Relaxed structures from a DFT study of La in place of Zr at the 180° domain wall on (010) in polar orthorhombic (Pca21) ZrO2

They can include metastable forms and reference structures, such as a clean host or a free molecule. Learned potentials proposed many of the starting structures, and made any amorphous part.

The defect with the wall at one place (LaO112Zr55, charge -1), relaxed in r2SCAN+rVV10:
168
Lattice="5.0826 5.2714 0 -5.0826 5.2714 0 0.0007 0.0002 35.3542" pbc="T T T"
O -1.23 1.376 0.228
O -3.771 6.526 0.228
O 1.311 6.526 0.228
O -1.23 6.647 0.228
Zr 0.072 2.808 1.16
Zr -2.469 5.093 1.161
Zr 2.614 5.093 1.16
Zr 0.073 8.08 1.16
O -3.112 3.303 2.125
O 1.97 3.303 2.126
O -0.571 4.598 2.125
O -0.571 9.87 2.125
O -0.561 1.961 2.896
O -3.102 5.941 2.896
O 1.981 5.941 2.896
O -0.561 7.232 2.896
Zr 0.093 0.166 3.864
Zr 0.093 5.437 3.863
Zr -2.448 7.735 3.863
Zr 2.634 7.736 3.863
O -1.174 3.866 4.823
O -3.715 4.036 4.822
O 1.367 4.036 4.824
O -1.174 9.137 4.823
O -1.18 1.229 5.229
O -1.18 6.499 5.229
O -3.721 6.673 5.229
O 1.362 6.673 5.229
Zr 0.087 2.798 6.207
Zr -2.454 5.103 6.207
Zr 2.628 5.103 6.208
Zr 0.087 8.069 6.207
O -3.139 3.322 7.18
O 1.944 3.323 7.181
O -0.599 4.578 7.182
O -0.597 9.851 7.18
O -0.605 1.94 7.905
O -3.149 5.962 7.903
O 1.935 5.963 7.903
O -0.607 7.21 7.903
Zr 0.079 0.16 8.908
Zr 0.08 5.432 8.909
Zr -2.463 7.738 8.908
Zr 2.62 7.741 8.908
O -1.18 3.858 9.867
O -3.72 4.043 9.858
O 1.361 4.043 9.862
O -1.181 9.128 9.857
O 1.348 1.401 10.263
O -1.195 6.492 10.257
O 3.888 6.498 10.256
O 1.348 6.675 10.258
Zr 0.077 2.796 11.256
Zr -2.467 5.101 11.26
Zr 2.624 5.102 11.257
Zr 0.077 8.072 11.255
O -3.145 3.313 12.211
O 1.938 3.317 12.209
O -0.611 4.573 12.227
O -0.587 9.866 12.194
O -0.614 1.938 12.945
O 1.911 5.963 12.942
O -0.635 7.194 12.925
O -3.165 5.944 12.959
Zr 0.058 5.446 13.95
Zr 0.047 0.149 13.974
Zr -2.502 7.728 13.952
Zr 2.607 7.741 13.958
O -1.226 9.131 14.783
O -1.21 3.883 14.914
O -3.744 4.013 14.917
O 1.326 4.025 14.888
O 1.328 1.377 15.346
O -1.205 6.535 15.309
O 3.854 6.521 15.283
O 1.333 6.676 15.304
Zr 0.069 2.824 16.307
Zr -2.439 5.102 16.308
Zr 2.563 5.095 16.286
Zr 0.051 8.081 16.284
O 4.385 4.572 17.022
O -0.525 4.676 17.221
O 1.916 3.333 17.31
O -3.234 3.435 17.374
O -0.701 2.092 17.967
O -2.849 6.027 18.028
O 1.987 5.972 18.046
O -0.483 7.341 18.111
La -4.966 5.343 18.956
Zr 0.093 5.448 19.026
Zr 2.62 7.744 19.073
Zr -2.42 7.758 19.069
O -1.135 3.906 19.996
O 1.375 4.05 20.026
O -3.615 3.921 20.174
O -1.221 9.038 20.195
O -1.131 6.478 20.439
O 1.362 6.618 20.444
O -1.226 1.35 20.549
O -3.626 6.721 20.503
Zr 0.107 2.806 21.396
Zr -2.403 5.103 21.426
Zr 2.647 5.103 21.424
Zr 0.135 8.03 21.449
O 1.965 3.342 22.442
O -0.549 4.596 22.402
O -0.53 9.876 22.411
O -3.085 3.314 22.474
O -0.518 1.978 23.206
O -3.073 5.938 23.192
O 1.985 5.946 23.185
O -0.561 7.227 23.194
Zr 0.11 0.174 24.116
Zr 0.103 5.439 24.13
Zr -2.453 7.733 24.123
Zr 2.658 7.726 24.142
O -3.734 3.896 25.106
O 1.344 3.901 25.103
O -1.192 4.008 25.095
O -1.196 9.274 25.085
O -1.159 1.242 25.548
O -1.163 6.521 25.541
O 1.375 6.645 25.538
O -3.703 6.654 25.542
Zr -2.475 5.096 26.449
Zr 2.613 5.091 26.449
Zr 0.067 8.079 26.445
Zr 0.07 2.807 26.453
O -1.832 3.304 27.437
O -4.375 4.597 27.442
O 0.711 4.594 27.443
O -1.831 8.576 27.437
O 0.686 1.964 28.214
O -1.858 5.937 28.214
O 3.225 5.937 28.214
O 0.685 7.236 28.21
Zr 0.031 0.168 29.154
Zr 0.032 5.44 29.152
Zr -2.509 7.734 29.153
Zr 2.572 7.733 29.151
O 1.304 3.873 30.131
O -1.238 4.029 30.13
O 3.845 4.028 30.131
O 1.304 9.144 30.131
O -1.248 1.395 30.55
O -3.788 6.507 30.55
O 1.294 6.508 30.549
O -1.247 6.667 30.55
Zr 0.029 2.803 31.491
Zr -2.512 5.099 31.491
Zr 2.57 5.099 31.491
Zr 0.029 8.075 31.491
O -1.864 3.306 32.466
O -4.405 4.597 32.466
O 0.677 4.597 32.466
O -1.863 8.578 32.466
O 0.681 1.966 33.241
O -1.86 5.936 33.241
O 3.223 5.936 33.241
O 0.681 7.238 33.241
Zr 0.041 0.174 34.195
Zr 0.041 5.445 34.195
Zr -2.501 7.728 34.194
Zr 2.582 7.728 34.195
O -1.199 3.892 35.136
O -3.741 4.01 35.135
O 1.342 4.01 35.136
O -1.199 9.163 35.136
